Relaxed structures: P63/mcm Ta5N6(10-10) on I41/a CaWO4(001)

1 cell of Ta5N6(10-10) on 2 of CaWO4(001), with [1-210] along [100]; the film is strained by +0.9% and +0.4% in the plane and −0.3% along its normal. The learned potential PET-MAD placed the film on the substrate, for up to three pairs of terminations. DFT then relaxed up to 6 Å on each side of the interface, with the rest of the substrate held and the rest of the film rigid, and the same atoms of each slab alone.

The interface (14 Ca, 36 N, 56 O, 30 Ta and 14 W atoms), relaxed in r2SCAN+rVV10:
150
Lattice="5.2217 0 0 0 10.4434 0 0 0 46.08" pbc="T T F"
O 4.329 1.166 6.763
O 0.888 4.069 6.763
O 4.329 6.388 6.763
O 0.888 9.291 6.763
W 5.217 0.004 7.748
W 5.217 5.226 7.748
Ca 2.607 2.612 7.772
Ca 2.607 7.833 7.772
O 1.287 0.911 8.65
O 3.929 4.314 8.647
O 1.287 6.133 8.65
O 3.929 9.536 8.647
O 3.968 1.751 9.561
O 1.252 3.473 9.564
O 3.968 6.973 9.561
O 1.252 8.695 9.564
Ca 2.609 0.001 10.502
W 5.221 2.611 10.51
Ca 2.609 5.222 10.502
W 5.221 7.832 10.51
O 0.816 1.363 11.489
O 4.404 3.86 11.49
O 0.816 6.584 11.489
O 4.404 9.082 11.49
O 3.429 1.351 12.375
O 1.793 3.87 12.375
O 3.429 6.573 12.375
O 1.793 9.092 12.375
Ca 0 0 13.353
W 2.611 2.611 13.353
Ca 0 5.222 13.353
W 2.611 7.832 13.353
O 1.351 1.793 14.331
O 3.87 3.429 14.331
O 1.351 7.014 14.331
O 3.87 8.651 14.331
O 3.87 0.818 15.189
O 1.351 4.404 15.189
O 3.87 6.04 15.189
O 1.351 9.625 15.189
W 2.611 0 16.167
Ca 0 2.611 16.167
W 2.611 5.222 16.167
Ca 0 7.832 16.167
O 1.793 1.26 17.145
O 3.429 3.962 17.145
O 1.793 6.481 17.145
O 3.429 9.184 17.145
O 4.404 1.26 18.004
O 0.818 3.962 18.004
O 4.404 6.481 18.004
O 0.818 9.184 18.004
W 0 0 18.982
Ca 2.611 2.611 18.982
W 0 5.222 18.982
Ca 2.611 7.832 18.982
O 1.26 0.818 19.96
O 3.962 4.404 19.96
O 1.26 6.04 19.96
O 3.962 9.625 19.96
O 3.961 1.784 20.825
O 1.255 3.444 20.834
O 1.296 8.695 20.79
O 3.907 7.007 20.855
W 0.008 7.866 21.72
W 5.21 2.618 21.798
Ca 2.57 5.196 21.808
Ca 2.633 10.424 21.889
O 0.918 1.398 22.717
O 4.421 3.965 22.688
O 0.803 6.594 22.67
O 4.437 9.079 22.743
O 3.676 1.466 23.643
O 1.797 9.067 23.94
O 1.794 3.939 23.959
Ca 0.018 5.415 24.442
O 3.228 6.645 24.399
Ca 0.065 10.435 24.474
W 2.8 2.641 24.695
W 2.457 7.973 25.265
O 1.59 1.386 25.366
O 4.203 3.699 25.357
O 0.643 7.355 25.621
O 3.582 9.547 25.713
Ta 2.121 1.303 27.298
Ta 4.162 3.829 27.32
N 2.466 7.799 27.341
Ta 0.847 6.324 27.414
N 0.598 10.256 27.397
N 0.555 2.601 27.517
N 2.435 5.037 27.48
Ta 4.189 9.094 27.534
N 3.215 2.543 28.809
N 5.042 5.082 28.841
N 5.082 7.699 28.762
Ta 1.6 9.021 28.842
N 3.222 10.36 28.758
Ta 4.906 1.22 28.887
Ta 1.547 3.78 28.859
Ta 3.309 6.42 28.9
N 0.664 10.31 30.337
Ta 2.382 1.207 30.359
N 0.659 2.552 30.376
N 2.361 5.059 30.377
Ta 0.615 6.399 30.368
N 2.373 7.736 30.352
Ta 4.944 1.194 31.793
Ta 3.284 6.414 31.801
Ta 1.504 9.029 31.792
N 3.206 2.538 31.878
Ta 1.502 3.814 31.861
N 5.009 5.06 31.881
N 5.021 7.77 31.869
N 3.21 10.283 31.866
N 0.607 2.536 33.296
Ta 4.113 3.802 33.328
N 2.401 5.073 33.292
N 2.398 7.754 33.295
Ta 4.114 9.023 33.326
N 0.608 10.292 33.291
Ta 2.345 1.192 33.371
Ta 0.662 6.414 33.371
Ta 4.999 1.191 34.81
N 3.251 2.535 34.82
N 4.977 5.065 34.817
Ta 3.231 6.413 34.812
N 4.978 7.758 34.82
N 3.255 10.289 34.818
Ta 2.301 1.19 36.237
Ta 0.707 6.41 36.239
N 0.566 2.52 36.328
Ta 4.114 3.806 36.303
N 2.438 5.079 36.326
N 2.44 7.743 36.328
Ta 4.116 9.025 36.305
N 0.568 10.302 36.325
Ta 4.939 1.192 37.84
N 3.209 2.526 37.808
N 5.022 5.074 37.812
Ta 3.29 6.412 37.843
N 5.019 7.746 37.81
N 3.208 10.297 37.809
Ta 1.505 3.804 37.965
Ta 1.502 9.019 37.962
Ta 2.21 1.188 39.139
Ta 0.792 6.411 39.146
N 0.747 2.495 39.184
N 2.261 5.105 39.193
N 2.26 7.717 39.188
N 0.749 10.325 39.185

The strained slab of P63/mcm Ta5N6(10-10) alone (36 N and 30 Ta atoms), relaxed in r2SCAN+rVV10:
66
Lattice="5.2217 0 0 0 10.4434 0 0 0 25.6" pbc="T T F"
N 0.544 2.603 6.855
N 2.469 5.064 6.854
N 2.472 7.824 6.85
N 0.546 10.286 6.855
Ta 2.064 1.223 6.99
Ta 4.117 3.833 7.027
Ta 0.949 6.447 6.99
Ta 4.119 9.053 7.024
Ta 1.507 3.835 8.305
Ta 1.508 9.052 8.303
Ta 4.902 1.222 8.388
N 3.234 2.563 8.371
N 5.001 5.102 8.37
Ta 3.334 6.444 8.387
N 5.001 7.786 8.373
N 3.234 10.323 8.37
Ta 2.407 1.222 9.896
N 0.656 2.566 9.868
N 2.356 5.099 9.869
Ta 0.606 6.444 9.895
N 2.357 7.788 9.868
N 0.658 10.32 9.868
Ta 4.955 1.222 11.316
Ta 1.505 3.831 11.324
Ta 3.28 6.444 11.315
Ta 1.506 9.053 11.323
N 3.217 2.575 11.395
N 5.018 5.09 11.395
N 5.017 7.796 11.395
N 3.217 10.312 11.395
N 0.611 2.566 12.813
Ta 4.117 3.832 12.844
N 2.404 5.103 12.808
N 2.401 7.784 12.811
Ta 4.117 9.053 12.843
N 0.612 10.321 12.808
Ta 2.348 1.222 12.888
Ta 0.665 6.443 12.888
Ta 5.002 1.221 14.327
N 3.255 2.565 14.336
N 4.98 5.095 14.334
Ta 3.234 6.443 14.329
N 4.981 7.788 14.337
N 3.258 10.319 14.335
Ta 2.304 1.219 15.753
N 0.569 2.55 15.845
Ta 4.117 3.836 15.82
N 2.441 5.108 15.843
Ta 0.71 6.439 15.756
N 2.443 7.773 15.845
Ta 4.119 9.055 15.822
N 0.572 10.331 15.842
N 3.212 2.555 17.325
N 5.026 5.104 17.328
N 5.022 7.776 17.327
N 3.211 10.326 17.326
Ta 4.943 1.221 17.356
Ta 3.293 6.441 17.359
Ta 1.509 3.834 17.482
Ta 1.505 9.049 17.479
Ta 2.213 1.218 18.656
N 0.75 2.525 18.701
N 2.264 5.135 18.709
Ta 0.795 6.441 18.663
N 2.263 7.747 18.705
N 0.752 10.355 18.702

The interface (14 Ca, 36 N, 56 O, 30 Ta and 14 W atoms), relaxed in r2SCAN+rVV10:
150
Lattice="5.2217 0 0 0 10.4434 0 0 0 46.08" pbc="T T F"
O 4.329 1.166 6.99
O 0.888 4.069 6.989
O 4.329 6.388 6.99
O 0.888 9.291 6.989
W 5.217 0.004 7.974
Ca 2.607 2.612 7.998
W 5.217 5.226 7.974
Ca 2.607 7.833 7.998
O 1.287 0.911 8.876
O 3.929 4.314 8.874
O 1.287 6.133 8.876
O 3.929 9.536 8.874
O 3.968 1.751 9.788
O 1.252 3.473 9.79
O 3.968 6.973 9.788
O 1.252 8.695 9.79
Ca 2.609 0.001 10.729
W 5.221 2.611 10.737
Ca 2.609 5.222 10.729
W 5.221 7.832 10.737
O 0.816 1.363 11.716
O 4.404 3.86 11.716
O 0.816 6.584 11.716
O 4.404 9.082 11.716
O 3.429 1.351 12.601
O 1.793 3.87 12.601
O 3.429 6.573 12.601
O 1.793 9.092 12.601
Ca 0 0 13.579
W 2.611 2.611 13.579
Ca 0 5.222 13.579
W 2.611 7.832 13.579
O 1.351 1.793 14.557
O 3.87 3.429 14.557
O 1.351 7.014 14.557
O 3.87 8.651 14.557
O 3.87 0.818 15.416
O 1.351 4.404 15.416
O 3.87 6.04 15.416
O 1.351 9.625 15.416
W 2.611 0 16.394
Ca 0 2.611 16.394
W 2.611 5.222 16.394
Ca 0 7.832 16.394
O 1.793 1.26 17.372
O 3.429 3.962 17.372
O 1.793 6.481 17.372
O 3.429 9.184 17.372
O 4.404 1.26 18.23
O 0.818 3.962 18.23
O 4.404 6.481 18.23
O 0.818 9.184 18.23
W 0 0 19.208
Ca 2.611 2.611 19.208
W 0 5.222 19.208
Ca 2.611 7.832 19.208
O 1.26 0.818 20.186
O 3.962 4.404 20.186
O 1.26 6.04 20.186
O 3.962 9.625 20.186
O 4.088 6.984 21.048
O 3.865 1.84 21.056
O 1.336 3.396 21.086
O 1.119 8.64 21.116
W 5.179 2.651 21.977
Ca 2.688 5.145 22.006
Ca 2.483 0.206 22.134
W 5.179 7.823 22.178
O 4.521 4.006 22.905
O 0.623 1.369 22.992
O 3.931 8.995 22.951
O 1.161 6.624 23.064
O 3.842 6.611 23.61
O 1.238 9.017 23.693
O 3.181 1.343 24.225
W 2.56 7.819 24.217
O 1.997 3.921 24.64
Ca 4.992 0.027 24.839
Ca 0.117 5.25 24.889
O 4.672 3.125 25.338
W 2.721 2.56 25.548
O 3.333 8.92 25.468
O 2.128 6.84 25.697
O 1.157 1.447 25.852
Ta 5.2 2.531 27.128
N 3.57 1.25 27.154
N 3.341 3.811 27.195
N 4.925 6.437 27.184
Ta 3.394 7.79 27.175
N 5.093 9.066 27.273
Ta 4.147 5.094 28.414
Ta 4.279 10.378 28.451
Ta 2.465 2.527 28.61
N 0.691 3.874 28.631
N 2.502 6.392 28.637
Ta 0.765 7.74 28.552
N 2.547 9.097 28.617
N 0.751 1.173 28.691
Ta 1.585 5.127 30.035
N 5.137 6.392 30.042
Ta 1.668 10.318 30.045
N 3.339 1.184 30.076
N 3.313 3.862 30.081
N 5.163 9.077 30.064
Ta 5.074 2.525 30.173
Ta 3.412 7.736 30.159
N 0.82 1.159 31.599
Ta 2.538 2.521 31.598
N 0.799 3.876 31.602
N 2.443 6.379 31.588
Ta 0.721 7.737 31.589
N 2.464 9.087 31.598
Ta 5.08 2.516 33.038
Ta 3.397 7.738 33.037
N 3.342 1.176 33.118
N 3.342 3.856 33.114
Ta 1.627 5.126 33.081
N 5.135 6.395 33.118
N 5.132 9.08 33.112
Ta 1.628 10.347 33.082
N 0.732 1.172 34.535
N 0.729 3.86 34.536
N 2.526 6.396 34.538
N 2.527 9.08 34.537
Ta 2.463 2.517 34.613
Ta 4.234 5.129 34.578
Ta 0.793 7.738 34.612
Ta 4.238 10.351 34.575
N 3.398 1.19 36.039
Ta 5.131 2.515 36.031
N 3.392 3.842 36.039
N 5.085 6.411 36.039
Ta 3.348 7.739 36.035
N 5.088 9.066 36.038
Ta 2.406 2.517 37.541
Ta 0.849 7.74 37.541
N 0.736 1.168 37.582
N 0.734 3.864 37.572
Ta 4.243 5.127 37.558
N 2.524 6.391 37.582
N 2.521 9.091 37.568
Ta 4.243 10.344 37.561
Ta 1.626 5.127 38.846
Ta 4.794 2.518 38.933
Ta 3.686 7.744 38.935
Ta 1.635 10.344 38.853
N 3.281 1.133 39.03
N 3.274 3.901 39.032
N 5.203 6.354 39.033
N 5.209 9.123 39.034

The strained slab of P63/mcm Ta5N6(10-10) alone (36 N and 30 Ta atoms), relaxed in r2SCAN+rVV10:
66
Lattice="5.2217 0 0 0 10.4434 0 0 0 25.6" pbc="T T F"
N 3.392 1.163 6.902
N 3.392 3.781 6.902
N 4.92 6.384 6.901
N 4.919 9.003 6.902
Ta 4.867 2.472 6.953
Ta 3.444 7.694 6.953
Ta 2.357 2.472 8.226
Ta 4.156 5.083 8.152
Ta 0.733 7.694 8.226
Ta 4.155 10.304 8.153
N 0.649 1.109 8.312
N 0.649 3.835 8.311
N 2.442 6.33 8.311
N 2.441 9.057 8.312
N 3.229 1.149 9.747
N 3.229 3.795 9.747
Ta 1.546 5.083 9.704
N 5.083 6.371 9.747
N 5.083 9.017 9.747
Ta 1.544 10.305 9.705
Ta 4.979 2.472 9.831
Ta 3.333 7.694 9.83
N 0.716 1.116 11.269
Ta 2.444 2.472 11.265
N 0.716 3.829 11.269
N 2.374 6.337 11.269
Ta 0.646 7.694 11.265
N 2.374 9.05 11.268
Ta 4.997 2.473 12.711
Ta 3.314 7.694 12.71
N 3.26 1.132 12.791
N 3.26 3.813 12.787
Ta 1.544 5.082 12.754
N 5.053 6.352 12.791
N 5.049 9.037 12.785
Ta 1.545 10.303 12.755
N 0.649 1.129 14.208
N 0.646 3.817 14.209
N 2.443 6.352 14.211
N 2.444 9.036 14.21
Ta 4.156 10.307 14.248
Ta 2.381 2.474 14.286
Ta 4.152 5.085 14.251
Ta 0.71 7.694 14.286
N 3.315 1.147 15.712
Ta 5.049 2.472 15.704
N 3.309 3.799 15.712
N 5.002 6.367 15.712
Ta 3.266 7.696 15.708
N 5.005 9.022 15.711
Ta 2.324 2.474 17.215
N 0.651 3.82 17.246
Ta 4.16 5.084 17.232
Ta 0.766 7.697 17.215
N 2.438 9.047 17.241
Ta 4.161 10.3 17.234
N 0.653 1.125 17.255
N 2.442 6.348 17.255
Ta 1.544 5.084 18.519
Ta 1.553 10.301 18.526
Ta 4.711 2.475 18.606
Ta 3.603 7.701 18.608
N 3.198 1.089 18.704
N 3.191 3.858 18.706
N 5.12 6.311 18.707
N 5.126 9.079 18.708

The interface (14 Ca, 36 N, 56 O, 30 Ta and 14 W atoms), relaxed in r2SCAN+rVV10:
150
Lattice="5.2217 0 0 0 10.4434 0 0 0 48" pbc="T T F"
O 4.329 1.166 7.41
O 0.888 4.069 7.409
O 4.329 6.388 7.41
O 0.888 9.291 7.409
W 5.217 0.004 8.394
Ca 2.607 2.612 8.418
W 5.217 5.226 8.394
Ca 2.607 7.833 8.418
O 1.287 0.911 9.296
O 3.929 4.314 9.294
O 1.287 6.133 9.296
O 3.929 9.536 9.294
O 3.968 1.751 10.208
O 1.252 3.473 10.21
O 3.968 6.973 10.208
O 1.252 8.695 10.21
Ca 2.609 0.001 11.149
Ca 2.609 5.222 11.149
W 5.221 2.611 11.157
W 5.221 7.832 11.157
O 0.816 1.363 12.136
O 4.404 3.86 12.136
O 0.816 6.584 12.136
O 4.404 9.082 12.136
O 3.429 1.351 13.021
O 1.793 3.87 13.021
O 3.429 6.573 13.021
O 1.793 9.092 13.021
Ca 0 0 13.999
W 2.611 2.611 13.999
Ca 0 5.222 13.999
W 2.611 7.832 13.999
O 1.351 1.793 14.977
O 3.87 3.429 14.977
O 1.351 7.014 14.977
O 3.87 8.651 14.977
O 3.87 0.818 15.836
O 1.351 4.404 15.836
O 3.87 6.04 15.836
O 1.351 9.625 15.836
W 2.611 0 16.814
Ca 0 2.611 16.814
W 2.611 5.222 16.814
Ca 0 7.832 16.814
O 1.793 1.26 17.792
O 3.429 3.962 17.792
O 1.793 6.481 17.792
O 3.429 9.184 17.792
O 4.404 1.26 18.65
O 0.818 3.962 18.65
O 4.404 6.481 18.65
O 0.818 9.184 18.65
W 0 0 19.628
Ca 2.611 2.611 19.628
W 0 5.222 19.628
Ca 2.611 7.832 19.628
O 1.26 0.818 20.606
O 3.962 4.404 20.606
O 1.26 6.04 20.606
O 3.962 9.625 20.606
O 4.076 1.781 21.535
O 1.142 3.468 21.483
O 3.865 7.049 21.486
O 1.352 8.617 21.466
W 5.217 7.849 22.355
Ca 2.488 5.289 22.515
Ca 2.701 10.363 22.483
W 0.024 2.627 22.581
O 1.081 1.364 23.354
O 0.607 6.565 23.417
O 4.576 9.154 23.355
O 4.041 3.772 23.452
O 1.329 3.84 24.124
O 3.713 1.282 24.224
O 2.984 6.288 24.732
O 2.132 8.958 24.653
W 2.606 2.617 24.769
Ca 5.03 5.233 25.155
Ca 0.099 10.321 25.34
W 2.881 7.782 25.786
O 1.343 1.665 25.882
O 4.608 8.102 25.926
O 3.477 3.748 26.074
O 2.271 6.334 27.264
N 2.247 8.864 27.343
N 4.062 1.072 27.4
Ta 2.508 2.352 27.374
Ta 3.211 10.075 28.55
N 1.519 3.716 28.682
Ta 3.268 5.034 28.704
N 4.889 6.251 28.672
Ta 1.292 7.562 28.66
N 1.575 0.99 28.751
Ta 5.021 2.338 28.791
N 4.91 8.967 28.862
Ta 0.576 4.953 30.079
N 2.348 6.231 30.105
N 2.285 8.873 30.147
N 4.127 1.01 30.211
N 4.112 3.699 30.232
Ta 0.639 10.253 30.153
Ta 2.404 2.364 30.292
Ta 4.05 7.575 30.269
N 1.461 1 31.717
Ta 4.932 2.364 31.719
N 1.437 3.718 31.706
N 5.015 6.218 31.687
Ta 1.516 7.56 31.691
N 5.023 8.923 31.703
Ta 2.38 2.349 33.142
Ta 4.064 7.57 33.143
N 4.115 1.006 33.217
N 4.119 3.692 33.223
Ta 0.611 4.961 33.186
N 2.326 6.231 33.219
N 2.326 8.911 33.223
Ta 0.611 10.183 33.187
N 1.505 1.009 34.641
N 1.508 3.689 34.638
N 4.936 6.227 34.643
N 4.938 8.915 34.638
Ta 4.991 2.349 34.718
Ta 3.221 4.96 34.674
Ta 1.452 7.571 34.718
Ta 3.221 10.183 34.673
N 2.347 6.233 36.133
Ta 4.118 7.578 36.136
N 4.047 0.992 36.163
Ta 2.335 2.348 36.172
N 4.063 3.693 36.163
N 2.377 8.913 36.15
Ta 5.029 2.32 37.603
Ta 3.267 5.045 37.641
N 4.932 6.242 37.645
Ta 1.438 7.535 37.564
N 4.942 8.922 37.644
Ta 3.149 10.169 37.733
N 1.523 1.039 37.81
N 1.581 3.669 37.767
N 4.176 3.738 39.026
Ta 0.514 10.073 39.023
N 4.166 0.955 39.148
Ta 4.075 7.521 39.12
Ta 2.615 2.419 39.183
N 2.314 6.183 39.164
N 2.369 8.905 39.185
Ta 0.687 4.691 39.472
Ta 1.39 7.542 40.403
N 1.538 3.37 40.511
N 5.121 6.308 40.499

The strained slab of P63/mcm Ta5N6(10-10) alone (36 N and 30 Ta atoms), relaxed in r2SCAN+rVV10:
66
Lattice="5.2217 0 0 0 10.4434 0 0 0 26.88" pbc="T T F"
N 3.992 1.086 6.844
N 2.357 8.602 6.869
Ta 2.526 2.362 6.96
Ta 3.196 9.943 7.888
N 1.6 1.002 8.23
Ta 5.007 2.333 8.213
N 1.539 3.718 8.244
N 4.878 6.269 8.181
Ta 1.278 7.657 8.176
Ta 3.389 4.908 8.339
N 4.91 8.987 8.395
Ta 0.707 5.024 9.586
N 2.387 6.306 9.581
N 2.296 8.92 9.627
N 4.173 1.042 9.704
N 4.18 3.689 9.717
Ta 0.637 10.308 9.666
Ta 2.428 2.355 9.788
Ta 4.052 7.594 9.79
N 1.496 1.029 11.233
Ta 4.973 2.385 11.228
N 1.472 3.736 11.211
N 5.046 6.241 11.202
Ta 1.538 7.603 11.207
N 5.046 8.955 11.209
N 4.15 1.036 12.726
Ta 2.415 2.379 12.65
N 4.154 3.721 12.731
Ta 0.646 4.991 12.694
N 2.361 6.26 12.727
Ta 4.099 7.6 12.652
N 2.361 8.941 12.731
Ta 0.646 10.213 12.696
N 1.54 1.039 14.15
N 1.543 3.719 14.147
N 4.972 8.944 14.146
Ta 5.026 2.379 14.226
Ta 3.256 4.99 14.183
N 4.971 6.257 14.151
Ta 1.487 7.601 14.227
Ta 3.256 10.213 14.181
N 2.382 6.263 15.642
Ta 4.153 7.608 15.645
N 4.082 1.022 15.671
Ta 2.37 2.378 15.681
N 4.098 3.723 15.671
N 2.412 8.943 15.659
Ta 5.064 2.35 17.111
Ta 3.302 5.075 17.149
Ta 1.473 7.565 17.073
N 4.966 6.272 17.154
N 4.977 8.952 17.152
Ta 3.184 10.199 17.241
N 1.558 1.069 17.319
N 1.616 3.699 17.276
N 4.21 3.768 18.535
Ta 0.549 10.103 18.532
Ta 4.11 7.551 18.628
N 4.201 0.985 18.657
Ta 2.65 2.449 18.692
N 2.349 6.213 18.673
N 2.404 8.935 18.694
Ta 0.722 4.721 18.981
Ta 1.425 7.572 19.912
N 1.572 3.4 20.02
N 5.156 6.338 20.008
